Crystal record: Cs2NaBi (P63/mmc)

This crystal was modelled from K2NaBi (P63/mmc; itself a constructed crystal) by replacing K by Cs.

How was it computed?
The geometry is from HSE06 (our DFT code, 420 eV cutoff) under symmetry constraints. Values from r2SCAN (our DFT code) and the machine-learned potential PET-MAD-S 1.6 follow a separate relaxation.

Computing times, on virtual CPUs of a shared AMD EPYC server
Method | k-points | One run
HSE06 (our DFT code) | 5×5×2 | 45 s on 2 CPUs
r2SCAN (our DFT code) | 5×5×2 | 42 s on 1 CPU
r2SCAN+D4 (our DFT code) | 5×5×2 | 28 s on 1 CPU
B3LYP (VASP) | 3×3×1 | not given
PET-MAD-S 1.6 | n/a | under 1 s on 1 CPU
One run is the wall time to compute the 8-atom cell from scratch, at fixed geometry with those k-points, plus any analysis of its bands, orbitals and charges, which differs between methods.

Spin-orbit coupling is left out of the properties listed below, though the crystal holds Bi.

What does the calculation predict?
Property | Method and value
Band gap (eV) | HSE06 gives 0.54, r2SCAN gives 0.48
Formation energy (eV/atom) | HSE06 gives −0.431, r2SCAN gives −0.518, PET-MAD-S 1.6 gives −0.528
Volume per atom (Å³) | HSE06 gives 48.65, r2SCAN gives 48.21, PET-MAD-S 1.6 gives 48.22
Bulk modulus (GPa) | HSE06 gives 10, r2SCAN gives 11, PET-MAD-S 1.6 gives 10

In HSE06 the gap is direct. BEEF-vdW typically makes a semiconductor's gap 0.9 eV too narrow. BEEF-vdW in the program VASP disagrees on the band gap, giving 0.03 eV. LDA in the program ABINIT disagrees on the band gap, giving 0.03 eV.

What is known of its stability?
At 0 K, PBEsol in our DFT code finds no imaginary vibration at the zone centre, though BEEF-vdW in the program VASP finds it unstable, with imaginary vibration at the zone centre (down to 72i cm⁻¹).

Where are the atoms?
The crystal is hexagonal (P63/mmc). Its primitive cell in POSCAR format:
Cs2NaBi
1.0
5.911 0 0
-2.9555 5.1191 0
0 0 12.8635
Na Cs Bi
2 4 2
Direct
0 0 0.25
0 0 0.75
0.3333 0.6667 0.5893
0.6667 0.3333 0.4107
0.6667 0.3333 0.0893
0.3333 0.6667 0.9107
0.3333 0.6667 0.25
0.6667 0.3333 0.75